Relaxed surfaces of TeB2O6 (P-1)

Miller indices refer to the conventional cell with roughly a = 4.7 Å, b = 4.7 Å, c = 5.1 Å, alpha = 80.4°, beta = 83.1°, gamma = 120.2°. A slab's termination, or an adsorbate's site, needn't be the most stable one. Unless it was free, the lattice is the bulk crystal's, which may come from another functional.

A (001) slab (6 B, 18 O and 3 Te atoms), relaxed in r2SCAN+rVV10:
27
Lattice="4.7235 0 0 2.3551 4.1036 0 0 0 26.2887" pbc="T T F"
O 2.004 1.605 7.127
O 4.825 3.035 7.132
O 2.289 3.966 7.13
B 6.188 2.868 7.16
Te 1.472 0.138 8.238
O 3.015 0.402 9.337
O 5.199 1.338 9.35
B 3.837 1.501 9.334
O 3.295 2.77 9.356
O 1.403 0.005 12.046
O 3.477 1.743 12.026
O 6.295 3.172 12.035
B 2.934 3.011 12.05
Te 2.945 0.273 13.144
O 4.488 0.54 14.242
B 5.312 1.638 14.239
O 1.951 1.476 14.254
O 4.769 2.906 14.263
O 4.951 1.879 16.933
O 3.047 3.311 16.939
O 2.876 0.143 16.951
B 4.409 3.147 16.955
Te 4.418 0.407 18.051
B 2.058 1.78 19.128
O 1.233 0.683 19.158
O 3.421 1.614 19.157
O 6.242 3.043 19.162
